Relaxed structures from a DFT study of a Ga vacancy near the interface of Al2O3 on GaN(0001)

They can include metastable forms and reference structures, such as a clean host or a free molecule. Learned potentials proposed many of the starting structures, and made any amorphous part.

A periodic cell (Al52Ga74H4N75O79, charge +2, net moment 1 μB), relaxed in r2SCAN:
284
Lattice="11.4785 0 0 -0.4415 11.47 0 -0.3313 -0.3754 23.6772" pbc="T T T"
N 7.856 5.502 0.047
N 0.794 10.093 0.038
N 8.737 2.465 0.109
N 2.529 4.015 0.065
N 10.949 4.794 0.108
N 6.539 0.178 0.228
N 0.337 1.703 0.168
N 4.751 6.27 0.171
N 6.961 8.559 0.155
N 3.91 9.369 0.177
N 1.686 7.068 0.254
N 10.039 7.838 0.305
N 9.146 10.896 0.277
Ga 5.163 1.492 0.654
Ga 2.162 2.205 0.669
Ga 10.472 3.019 0.744
Ga 7.351 3.742 0.663
Ga 4.312 4.473 0.736
Ga 2.557 10.639 0.702
Ga 8.297 0.742 0.838
Ga 1.221 5.24 0.769
Ga 9.572 6 0.783
Ga 6.556 6.755 0.765
Ga 3.49 7.581 0.794
Ga 0.34 8.359 0.807
Ga 5.67 9.837 0.811
Ga 10.958 11.356 0.751
Ga 8.675 9.096 0.869
N 5.196 1.451 2.658
N 2.118 2.214 2.654
N 10.503 2.982 2.708
N 7.399 3.732 2.679
N 4.312 4.499 2.713
N 1.227 5.261 2.73
N 6.535 6.796 2.739
N 3.447 7.573 2.748
N 2.562 10.641 2.676
N 10.946 11.401 2.703
N 8.292 0.697 2.775
N 9.61 6.01 2.751
N 0.354 8.33 2.776
N 8.717 9.103 2.807
N 5.65 9.865 2.762
Ga 3.444 0.958 3.306
Ga 0.361 1.719 3.321
Ga 5.644 3.221 3.32
Ga 2.557 3.982 3.338
Ga 7.836 5.496 3.349
Ga 4.771 6.277 3.343
Ga 1.697 7.028 3.323
Ga 10.03 7.797 3.32
Ga 3.873 9.371 3.343
Ga 0.808 10.156 3.274
Ga 6.513 0.196 3.358
Ga 8.732 2.489 3.356
Ga 10.943 4.748 3.369
Ga 6.949 8.578 3.395
Ga 9.184 10.897 3.371
N 0.796 10.137 5.229
N 6.532 0.186 5.32
N 3.429 0.954 5.28
N 0.365 1.704 5.293
N 8.753 2.464 5.324
N 5.645 3.228 5.295
N 2.544 4.003 5.311
N 10.947 4.745 5.341
N 7.852 5.517 5.315
N 4.758 6.305 5.313
N 1.671 7.043 5.333
N 10.056 7.802 5.339
N 3.852 9.371 5.318
N 9.213 10.878 5.342
N 6.966 8.6 5.355
Ga 0.353 8.358 5.58
Ga -0.053 -0.073 5.909
Ga 5.192 1.449 5.939
Ga 7.413 3.725 5.939
Ga 4.322 4.507 5.915
Ga 9.613 6.002 5.949
Ga 6.536 6.799 5.937
Ga 3.441 7.581 5.926
Ga 2.528 10.657 5.891
Ga 8.308 0.676 5.957
Ga 2.116 2.22 5.954
Ga 10.518 2.95 5.972
Ga 1.221 5.255 5.968
Ga 8.742 9.101 5.952
Ga 5.623 9.883 5.95
N 8.379 0.603 7.914
N 5.154 1.409 7.891
N 2.117 2.242 7.916
N 10.558 2.89 7.941
N 7.424 3.693 7.894
N 4.324 4.528 7.866
N 9.615 5.979 7.911
N 6.557 6.821 7.889
N 3.394 7.6 7.886
N 8.781 9.075 7.912
N 5.534 9.89 7.902
N 2.221 10.675 7.871
N -0.199 11.258 7.893
N 1.198 5.276 7.951
N 0.836 10.24 8.096
Ga 8.764 2.406 8.549
Ga 5.628 3.207 8.501
Ga 4.804 6.302 8.497
Ga 6.908 8.643 8.522
Ga 6.534 0.19 8.555
Ga 3.376 0.949 8.61
Ga 2.604 3.97 8.564
Ga 10.906 4.695 8.613
Ga 7.806 5.469 8.567
Ga 3.72 9.402 8.562
Ga 9.333 10.822 8.596
Ga 0.432 1.643 8.665
Ga 1.884 6.859 8.714
Ga 9.744 7.67 8.728
N 5.635 3.251 10.415
N 4.785 6.332 10.408
N 6.997 8.674 10.439
N 6.506 0.248 10.488
N 3.401 0.911 10.541
N 8.753 2.436 10.476
N 2.609 3.973 10.512
N 7.82 5.521 10.517
N 3.837 9.392 10.472
N 9.266 10.88 10.511
N 0.369 1.617 10.631
N 10.878 4.718 10.567
N 1.705 7.003 10.584
N 10.066 7.728 10.565
N 0.813 9.979 10.731
Ga 7.397 3.695 11.054
Ga 4.393 4.555 11.082
Ga 1.217 5.178 11.055
Ga 6.525 6.868 11.088
Ga 3.513 7.612 11.121
Ga 8.772 9.136 11.134
Ga 5.625 9.933 11.058
Ga 8.303 0.651 11.17
Ga 5.155 1.512 11.164
Ga 2.141 2.198 11.245
Ga 10.485 2.888 11.169
Ga 9.537 5.974 11.33
Ga 0.358 8.269 11.299
Ga 2.493 10.598 11.251
Ga -0.456 11.228 11.336
H 8.346 0.545 12.699
O 6.617 7.395 12.835
O 4.806 1.948 12.918
O 7.326 3.36 12.867
O 4.795 4.787 12.906
O 1.097 5.038 12.864
O 3.904 7.508 12.898
O 9.092 8.965 12.934
O 5.342 9.989 12.866
O 1.833 2.47 13.064
O 10.391 3.004 13.086
O 9.042 6.117 13.148
O 2.574 10.866 13.133
O 0.213 7.837 13.184
O -0.287 10.772 13.179
Al 5.606 3.305 13.747
Al 8.168 7.674 13.7
Al 0.492 3.604 13.824
Al 5.324 8.383 13.826
Al 8.719 2.899 13.907
Al 4.045 6.059 13.931
Al 4.186 10.888 13.943
Al 0.839 6.387 13.982
Al 10.587 9.23 14.109
Al 1.141 11.158 14.356
Al 2.822 2.42 14.565
O 8.652 1.316 14.741
O -0.289 5.221 14.841
O 2.448 6.199 14.761
Al 9.345 5.727 14.946
O 6.977 8.625 14.862
O 5.527 0.487 15.005
O 4.118 3.616 14.989
O 4.281 9.422 14.978
O 5.104 6.856 15.062
O 9.635 7.621 15.108
O 0.434 0.791 15.247
O 6.66 2.981 15.215
O 8.976 4.012 15.199
O 0.717 9.616 15.245
O 3.034 0.774 15.255
O 9.442 10.25 15.253
Al 10.154 0.512 15.386
O 1.35 3.167 15.377
Al 7.023 1.172 15.592
O 7.54 5.947 15.659
Al 7.956 9.649 15.966
Al 6.51 7.321 16.144
Al 7.452 4.226 16.294
Al 4.492 0.859 16.503
Al 2.442 6.519 16.505
Al -0.131 5.098 16.648
O 7.234 11.099 16.568
Al 0.617 2.006 16.671
Al 4.33 3.979 16.727
Al 4.087 9.178 16.67
O 10.303 1.504 16.839
O 0.745 6.575 16.829
O 2.613 8.234 16.855
Al 0.975 9.066 16.897
O 9.746 5.83 16.975
Al 9.614 7.615 17.036
O 7.964 8.274 17.099
O 6.141 1.462 17.203
O 3.801 2.388 17.282
O 5.91 4.541 17.358
O 3.208 5.224 17.419
O 5.332 8.062 17.357
O 10.759 8.907 17.444
O 0.042 3.605 17.536
O 3.98 10.771 17.466
O 8.485 3.839 17.785
Al 9.506 2.461 18.049
Al 7.118 0.377 18.084
O 1.504 1.431 18.162
O 1.549 9.856 18.477
Al 9.054 5.37 18.712
O 8.469 1.183 18.775
Al 3.278 2.327 18.968
O 9.69 7.223 19.016
Al 5.068 7.683 19.069
Al 10.268 9.323 19.117
Al 1.527 -0.017 19.211
Al 5.883 4.645 19.186
O 5.896 10.798 19.259
O -0.636 11.038 19.305
Al 0.304 3.47 19.393
O 2.136 3.692 19.39
Al 2.915 5.337 19.378
O 4.639 6.017 19.425
O 1.65 6.653 19.442
O 3.743 8.818 19.442
O 8.68 10.129 19.379
Al 4.086 10.66 19.364
O 10.536 2.213 19.502
O 10.686 4.961 19.5
O 3.391 0.61 19.608
Al 9.853 0.51 19.685
O 4.807 3.276 19.666
O 7.519 5.219 19.711
Al 1.936 8.454 19.652
Al -0.209 6.679 19.836
O 6.497 8.096 19.943
Al 7.104 9.692 19.867
O 0.103 8.52 20.091
O 1.576 -0.278 21.142
O 0.524 3.607 21.322
O 3.027 5.165 21.31
O 3.978 10.629 21.33
O 9.321 0.639 21.42
O 6.721 2.077 21.351
Al 5.233 2.943 21.534
O 5.796 4.771 21.544
O 2.033 8.646 21.477
O 3.408 2.296 21.554
O 8.945 3.863 21.584
Al 7.59 5.135 21.639
O 10.79 6.337 21.581
O 7.226 9.764 21.642
Al 3.166 0.467 21.657
O 8.017 6.922 21.738
O 4.831 7.644 21.75
Al 2.232 3.652 21.837
O 10.019 9.268 21.759
Al 0.469 9.592 21.753
Al 8.338 2.137 21.891
Al 10.596 4.527 21.884
Al 6.627 8.071 21.881
Al 4.474 5.901 21.978
Al 3.665 9.005 21.99
Al 9.621 7.534 22.147
Al 8.751 10.483 22.13
H -0.015 1.321 22.823
H 6.245 -0.228 22.884
H 1.353 6.723 22.909
N 3.096 0.523 23.64
N 5.261 2.871 23.655

A periodic cell (Al52Ga74H4N75O79, charge +1, net moment 2 μB), relaxed in r2SCAN:
284
Lattice="11.4785 0 0 -0.4415 11.47 0 -0.3313 -0.3754 23.6772" pbc="T T T"
N 7.86 5.501 0.038
N 0.793 10.092 0.034
N 8.738 2.462 0.106
N 2.525 4.011 0.074
N 10.952 4.791 0.119
N 6.961 8.556 0.147
N 6.538 0.177 0.223
N 0.334 1.693 0.184
N 4.749 6.268 0.164
N 1.683 7.066 0.247
N 3.905 9.369 0.186
N 10.044 7.836 0.291
N 9.153 10.893 0.283
Ga 5.161 1.489 0.661
Ga 2.158 2.201 0.686
Ga 7.354 3.742 0.667
Ga 4.311 4.473 0.744
Ga 2.545 10.632 0.732
Ga 8.297 0.738 0.84
Ga 10.472 3.015 0.758
Ga 1.222 5.246 0.791
Ga 9.574 6.006 0.795
Ga 6.554 6.753 0.766
Ga 3.482 7.575 0.805
Ga 0.342 8.361 0.823
Ga 5.671 9.833 0.816
Ga 10.965 11.342 0.786
Ga 8.681 9.086 0.875
N 5.187 1.449 2.655
N 2.111 2.212 2.659
N 10.499 2.981 2.714
N 7.395 3.734 2.672
N 4.306 4.495 2.711
N 1.226 5.268 2.737
N 9.61 6.018 2.748
N 6.529 6.792 2.73
N 3.438 7.565 2.745
N 2.541 10.629 2.705
N 10.952 11.382 2.736
N 8.283 0.7 2.771
N 0.353 8.335 2.765
N 8.719 9.094 2.799
N 5.651 9.861 2.755
Ga 3.433 0.951 3.317
Ga 0.354 1.712 3.335
Ga 5.64 3.221 3.323
Ga 2.548 3.983 3.35
Ga 4.762 6.277 3.349
Ga 3.873 9.357 3.348
Ga 6.505 0.191 3.357
Ga 8.725 2.491 3.36
Ga 10.941 4.756 3.378
Ga 7.838 5.503 3.352
Ga 1.676 7.045 3.375
Ga 10.052 7.806 3.37
Ga 6.953 8.572 3.397
Ga 0.795 10.118 3.374
Ga 9.17 10.888 3.374
N 6.512 0.184 5.314
N 3.422 0.953 5.279
N 0.35 1.708 5.297
N 8.741 2.471 5.323
N 5.642 3.229 5.29
N 2.538 3.99 5.316
N 10.942 4.756 5.339
N 7.847 5.519 5.31
N 4.756 6.294 5.309
N 1.667 7.045 5.327
N 10.055 7.811 5.324
N 6.963 8.59 5.346
N 3.869 9.352 5.303
N 0.782 10.113 5.346
N 9.173 10.88 5.326
Ga 11.382 -0.072 5.925
Ga 8.283 0.684 5.949
Ga 5.183 1.454 5.936
Ga 7.406 3.74 5.942
Ga 4.314 4.503 5.917
Ga 6.528 6.795 5.942
Ga 3.431 7.569 5.941
Ga 0.341 8.324 5.935
Ga 5.631 9.871 5.949
Ga 2.552 10.639 5.906
Ga 2.103 2.209 5.959
Ga 10.507 2.969 5.967
Ga 1.224 5.266 5.98
Ga 9.607 6.028 5.957
Ga 8.742 9.092 5.96
N 2.76 10.71 7.824
N 11.232 0.081 7.85
N 8.28 0.67 7.909
N 5.174 1.46 7.891
N 2.097 2.213 7.932
N 10.514 2.963 7.936
N 7.415 3.738 7.896
N 4.313 4.515 7.867
N 9.598 6.019 7.915
N 6.54 6.811 7.892
N 3.426 7.572 7.901
N 0.287 8.095 7.862
N 8.758 9.088 7.92
N 5.63 9.879 7.905
N 1.216 5.263 7.961
Ga 8.734 2.452 8.538
Ga 5.637 3.244 8.502
Ga 2.579 3.989 8.547
Ga 4.773 6.296 8.491
Ga 6.971 8.607 8.516
Ga 6.498 0.203 8.554
Ga 3.421 0.98 8.612
Ga 10.902 4.76 8.583
Ga 7.834 5.522 8.559
Ga 1.71 7.044 8.611
Ga 10.02 7.784 8.617
Ga 3.875 9.331 8.564
Ga 9.152 10.86 8.591
Ga 0.368 1.717 8.651
N 5.628 3.254 10.425
N 4.778 6.323 10.413
N 6.991 8.662 10.447
N 6.477 0.247 10.501
N 8.736 2.448 10.476
N 2.601 3.971 10.509
N 7.81 5.528 10.52
N 3.847 9.371 10.492
N 9.203 10.882 10.525
N 3.391 0.923 10.552
N 0.345 1.648 10.63
N 10.873 4.745 10.557
N 1.697 7.023 10.578
N 10.061 7.744 10.556
N 0.795 9.993 10.93
Ga 1.223 5.202 11.02
Ga 7.387 3.716 11.052
Ga 4.38 4.557 11.075
Ga 6.511 6.864 11.077
Ga 3.491 7.582 11.112
Ga 8.77 9.105 11.115
Ga 5.641 9.918 11.063
Ga 8.263 0.674 11.181
Ga 5.149 1.527 11.176
Ga 2.127 2.216 11.232
Ga 10.462 2.937 11.15
Ga -0.115 -0.153 11.292
Ga 9.523 6.006 11.291
Ga 0.318 8.17 11.322
Ga 2.579 10.62 11.262
H 8.312 0.596 12.712
O 1.098 5.021 12.847
O 6.603 7.381 12.836
O 4.794 1.951 12.938
O 7.316 3.367 12.872
O 4.78 4.782 12.911
O 3.892 7.503 12.903
O 9.093 8.96 12.934
O 5.361 9.98 12.878
O 1.831 2.451 13.06
O 10.385 2.999 13.079
O 9.042 6.124 13.144
O -0.219 10.713 13.084
O 2.601 10.858 13.136
O 0.22 7.824 13.21
Al 5.603 3.315 13.749
Al 8.156 7.668 13.679
Al 0.493 3.586 13.807
Al 5.318 8.364 13.819
Al 8.717 2.903 13.893
Al 4.036 6.055 13.931
Al 4.213 10.869 13.95
Al 0.843 6.354 13.975
Al 10.58 9.186 14.107
Al 1.16 11.165 14.339
Al 2.833 2.419 14.552
O 8.64 1.327 14.746
O -0.292 5.209 14.836
O 2.44 6.185 14.77
Al 9.342 5.728 14.932
O 6.978 8.615 14.857
O 5.517 0.485 15.016
O 4.116 3.616 14.997
O 4.285 9.409 14.985
O 5.099 6.847 15.065
O 9.654 7.625 15.11
O 0.396 0.796 15.153
O 6.647 2.982 15.227
O 8.973 4.01 15.193
O 0.713 9.641 15.237
O 9.444 10.249 15.217
O 3.01 0.773 15.262
Al 10.129 0.508 15.378
O 1.349 3.155 15.371
Al 7.014 1.178 15.597
O 7.538 5.942 15.656
Al 7.962 9.641 15.951
Al 6.51 7.315 16.14
Al 7.458 4.222 16.297
Al 4.485 0.851 16.513
Al 2.427 6.502 16.515
Al 0.62 1.976 16.641
Al -0.152 5.065 16.644
O 7.25 11.097 16.557
Al 4.343 3.976 16.732
Al 4.079 9.162 16.675
O 10.32 1.448 16.844
O 2.591 8.227 16.841
O 0.742 6.516 16.87
Al 0.979 9.103 16.896
O 9.734 5.824 16.962
Al 9.623 7.609 17.037
O 7.972 8.272 17.089
O 6.142 1.445 17.211
O 3.812 2.384 17.288
O 5.921 4.536 17.371
O 3.224 5.222 17.422
O 5.331 8.052 17.356
O 10.767 8.909 17.436
O -0.008 3.557 17.518
O 3.975 10.759 17.463
O 8.499 3.823 17.779
Al 9.554 2.462 18.035
Al 7.141 0.372 18.083
O 1.503 1.391 18.113
O 1.555 9.859 18.476
Al 9.058 5.362 18.703
O 8.489 1.191 18.762
Al 3.306 2.331 18.981
O 9.697 7.225 19.001
Al 5.07 7.68 19.072
Al 10.269 9.314 19.119
Al 1.529 -0.016 19.207
Al 5.891 4.645 19.203
O 5.902 10.797 19.253
O -0.633 11.027 19.312
Al 0.307 3.471 19.393
O 2.132 3.68 19.356
Al 2.922 5.327 19.378
O 4.644 6.015 19.428
O 1.667 6.649 19.45
O 3.744 8.817 19.424
O 8.677 10.126 19.354
Al 4.088 10.658 19.364
O 10.558 2.201 19.509
O 10.705 4.964 19.455
O 3.393 0.611 19.601
Al 9.858 0.505 19.683
O 4.81 3.276 19.672
O 7.533 5.216 19.707
Al 1.94 8.451 19.653
Al -0.199 6.672 19.821
O 6.5 8.096 19.94
Al 7.11 9.691 19.868
O 0.11 8.509 20.081
O 1.578 -0.276 21.138
O 6.728 2.084 21.343
O 0.532 3.624 21.314
O 3.037 5.145 21.303
O 3.976 10.626 21.325
O 9.32 0.633 21.415
O 3.402 2.292 21.549
O 5.804 4.775 21.531
O 2.036 8.652 21.473
Al 5.238 2.943 21.553
O 8.958 3.861 21.579
Al 7.6 5.136 21.648
O 10.784 6.324 21.561
O 7.236 9.763 21.638
Al 3.163 0.463 21.672
O 8.021 6.924 21.728
O 4.827 7.647 21.742
O 10.023 9.267 21.742
Al 0.472 9.596 21.761
Al 8.344 2.136 21.893
Al 2.232 3.648 21.861
Al 10.603 4.523 21.912
Al 6.63 8.072 21.885
Al 4.476 5.9 21.977
Al 3.662 9.008 22.007
Al 9.627 7.53 22.141
Al 8.76 10.482 22.141
H -0.021 1.296 22.84
H 6.243 -0.228 22.879
H 1.347 6.717 22.903
N 3.092 0.516 23.647
N 5.259 2.87 23.647

A periodic cell (Al52Ga74H4N75O79, charge -1, net moment 2 μB), relaxed in r2SCAN:
284
Lattice="11.4785 0 0 -0.4415 11.47 0 -0.3313 -0.3754 23.6772" pbc="T T T"
N 7.864 5.501 0.035
N 0.794 10.092 0.026
N 8.742 2.461 0.104
N 2.528 4.012 0.075
N 10.955 4.791 0.115
N 6.964 8.556 0.143
N 6.542 0.177 0.22
N 0.337 1.694 0.179
N 4.752 6.268 0.163
N 1.686 7.066 0.242
N 3.909 9.369 0.181
N 10.047 7.836 0.284
N 9.154 10.892 0.277
Ga 5.163 1.488 0.67
Ga 2.16 2.2 0.694
Ga 7.357 3.742 0.675
Ga 2.547 10.632 0.736
Ga 8.3 0.737 0.847
Ga 10.476 3.015 0.765
Ga 4.314 4.473 0.752
Ga 1.225 5.247 0.799
Ga 9.579 6.007 0.802
Ga 6.558 6.754 0.773
Ga 3.484 7.576 0.812
Ga 0.345 8.361 0.826
Ga 5.673 9.833 0.821
Ga 10.967 11.343 0.788
Ga 8.685 9.085 0.88
N 5.192 1.45 2.652
N 2.116 2.213 2.655
N 10.503 2.983 2.712
N 7.4 3.735 2.671
N 4.311 4.496 2.709
N 1.23 5.269 2.736
N 9.616 6.021 2.748
N 6.534 6.793 2.728
N 3.441 7.566 2.742
N 2.546 10.63 2.692
N 10.956 11.383 2.726
N 8.289 0.7 2.769
N 0.358 8.336 2.756
N 8.724 9.095 2.797
N 5.655 9.862 2.752
Ga 3.436 0.947 3.333
Ga 0.359 1.709 3.347
Ga 5.644 3.22 3.337
Ga 6.509 0.191 3.371
Ga 8.731 2.49 3.373
Ga 2.552 3.983 3.362
Ga 10.946 4.757 3.392
Ga 7.844 5.505 3.365
Ga 4.765 6.279 3.361
Ga 1.679 7.05 3.389
Ga 10.061 7.81 3.386
Ga 6.958 8.576 3.409
Ga 3.874 9.361 3.365
Ga 0.802 10.121 3.388
Ga 9.179 10.889 3.389
N 6.518 0.185 5.315
N 3.428 0.957 5.272
N 0.356 1.709 5.292
N 8.747 2.472 5.326
N 5.649 3.229 5.291
N 2.544 3.995 5.316
N 10.948 4.757 5.342
N 7.856 5.521 5.312
N 4.763 6.295 5.31
N 1.67 7.051 5.328
N 10.066 7.816 5.329
N 6.969 8.592 5.346
N 3.873 9.353 5.297
N 0.792 10.118 5.324
N 9.182 10.881 5.325
Ga 4.32 4.504 5.931
Ga -0.076 -0.079 5.956
Ga 8.292 0.679 5.967
Ga 5.181 1.45 5.958
Ga 2.111 2.205 5.972
Ga 10.519 2.966 5.985
Ga 7.412 3.74 5.957
Ga 1.232 5.274 5.997
Ga 9.619 6.035 5.974
Ga 6.534 6.799 5.955
Ga 3.435 7.578 5.955
Ga 0.356 8.348 5.969
Ga 8.75 9.097 5.977
Ga 5.625 9.872 5.971
Ga 2.557 10.643 5.985
N 2.656 10.682 7.842
N 11.253 0.065 7.85
N 8.288 0.668 7.916
N 5.184 1.473 7.897
N 2.106 2.214 7.929
N 10.525 2.966 7.943
N 7.424 3.742 7.903
N 4.322 4.519 7.873
N 9.605 6.024 7.922
N 6.547 6.812 7.896
N 3.435 7.576 7.9
N 0.299 8.118 7.873
N 8.764 9.088 7.925
N 5.639 9.872 7.911
N 1.229 5.265 7.966
Ga 8.746 2.448 8.54
Ga 5.641 3.237 8.508
Ga 2.583 3.978 8.549
Ga 4.772 6.309 8.494
Ga 6.974 8.618 8.522
Ga 3.813 9.39 8.539
Ga 6.496 0.2 8.551
Ga 3.405 0.903 8.58
Ga 0.382 1.68 8.647
Ga 10.913 4.76 8.584
Ga 7.844 5.526 8.563
Ga 1.709 7.07 8.611
Ga 10.047 7.8 8.621
Ga 9.192 10.862 8.598
N 5.634 3.254 10.435
N 4.783 6.321 10.417
N 6.484 0.247 10.502
N 3.397 0.919 10.542
N 8.741 2.45 10.48
N 2.604 3.967 10.513
N 7.814 5.527 10.524
N 6.993 8.661 10.454
N 3.855 9.373 10.483
N 9.21 10.885 10.533
N 0.35 1.633 10.63
N 10.877 4.738 10.56
N 1.703 7.014 10.578
N 10.061 7.741 10.56
N 0.789 9.978 10.723
Ga 1.228 5.209 11.009
Ga 5.625 9.919 11.049
Ga 10.479 2.917 11.137
Ga 7.393 3.713 11.051
Ga 4.378 4.557 11.068
Ga 6.513 6.867 11.073
Ga 3.488 7.594 11.091
Ga 8.778 9.109 11.103
Ga 8.277 0.664 11.174
Ga 5.136 1.514 11.163
Ga 2.128 2.198 11.211
Ga 2.492 10.591 11.18
Ga 9.535 6.013 11.278
Ga 0.348 8.253 11.258
Ga -0.486 11.233 11.279
H 8.297 0.633 12.71
O 1.097 5.03 12.845
O 6.591 7.373 12.843
O 4.804 1.943 12.943
O 7.322 3.379 12.882
O 4.769 4.779 12.917
O 3.885 7.5 12.896
O 9.069 8.972 12.938
O 5.356 9.98 12.876
O 1.834 2.461 13.059
O 10.393 3.002 13.084
O 9.029 6.124 13.141
O 2.569 10.871 13.116
O 0.201 7.851 13.203
O -0.305 10.771 13.159
Al 5.606 3.315 13.737
Al 8.149 7.671 13.668
Al 0.504 3.591 13.79
Al 5.302 8.369 13.802
Al 8.73 2.895 13.884
Al 4.02 6.059 13.923
Al 0.826 6.381 13.942
Al 4.182 10.874 13.918
Al 10.576 9.226 14.061
Al 1.133 11.162 14.301
Al 2.83 2.423 14.545
O 8.649 1.325 14.758
O -0.303 5.236 14.832
O 2.418 6.2 14.769
Al 9.331 5.728 14.913
O 6.963 8.609 14.864
O 5.518 0.461 15.009
O 4.111 3.618 15.002
O 4.256 9.408 14.97
O 5.078 6.842 15.071
O 9.623 7.61 15.117
O 0.425 0.805 15.197
O 6.638 2.974 15.231
O 8.973 4.006 15.193
O 0.726 9.654 15.247
O 9.443 10.236 15.249
O 3.021 0.791 15.268
Al 10.153 0.495 15.358
O 1.342 3.175 15.376
Al 7.01 1.166 15.583
O 7.523 5.928 15.669
Al 7.954 9.632 15.953
Al 6.495 7.308 16.128
Al 7.457 4.21 16.295
Al 4.48 0.847 16.493
Al 2.413 6.49 16.515
Al 0.619 1.973 16.641
Al -0.165 5.046 16.627
O 7.231 11.082 16.558
Al 4.345 3.971 16.73
Al 4.065 9.156 16.656
O 10.316 1.422 16.849
O 0.748 6.46 16.933
O 2.576 8.217 16.857
Al 0.981 9.13 16.895
O 9.729 5.818 16.978
Al 9.617 7.605 17.016
O 7.965 8.268 17.101
O 6.135 1.439 17.203
O 3.813 2.382 17.296
O 5.921 4.523 17.379
O 3.236 5.224 17.425
O 5.321 8.054 17.351
O 10.778 8.887 17.441
O -0.04 3.541 17.52
O 3.967 10.753 17.457
O 8.496 3.812 17.783
Al 9.558 2.454 18.026
Al 7.134 0.368 18.073
O 1.496 1.408 18.139
O 1.559 9.87 18.484
Al 9.059 5.356 18.7
O 8.482 1.184 18.759
Al 3.297 2.329 18.979
O 9.697 7.227 19.017
Al 5.067 7.679 19.064
Al 10.262 9.293 19.118
Al 1.522 -0.013 19.217
Al 5.891 4.641 19.204
O 5.898 10.796 19.25
O 8.674 10.119 19.349
O -0.638 11.014 19.312
Al 0.303 3.46 19.389
O 2.127 3.686 19.35
Al 2.925 5.325 19.373
O 4.647 6.015 19.43
O 3.744 8.814 19.427
Al 4.082 10.656 19.352
O 10.551 2.192 19.513
O 10.702 4.955 19.467
O 1.676 6.647 19.471
O 3.393 0.61 19.602
Al 9.851 0.495 19.674
O 4.805 3.277 19.68
O 7.534 5.211 19.709
Al 1.941 8.451 19.651
Al -0.193 6.666 19.815
O 6.496 8.093 19.935
Al 7.105 9.688 19.86
O 0.116 8.506 20.081
O 1.575 -0.272 21.139
O 6.729 2.088 21.34
O 0.534 3.616 21.314
O 3.043 5.139 21.303
O 3.976 10.626 21.321
O 9.314 0.627 21.408
O 3.399 2.29 21.548
O 5.806 4.776 21.532
O 2.039 8.659 21.47
Al 5.238 2.944 21.559
O 8.96 3.859 21.579
O 10.79 6.323 21.559
O 7.234 9.76 21.63
Al 3.165 0.462 21.674
Al 7.602 5.134 21.653
O 8.022 6.923 21.722
O 4.828 7.645 21.74
O 10.019 9.265 21.732
Al 0.472 9.595 21.761
Al 8.345 2.134 21.894
Al 2.233 3.647 21.868
Al 10.607 4.522 21.909
Al 6.63 8.07 21.886
Al 4.477 5.899 21.98
Al 3.665 9.008 22.007
Al 9.63 7.527 22.138
Al 8.757 10.478 22.139
H -0.017 1.3 22.835
H 6.246 -0.227 22.876
H 1.35 6.715 22.899
N 3.095 0.516 23.643
N 5.261 2.871 23.643
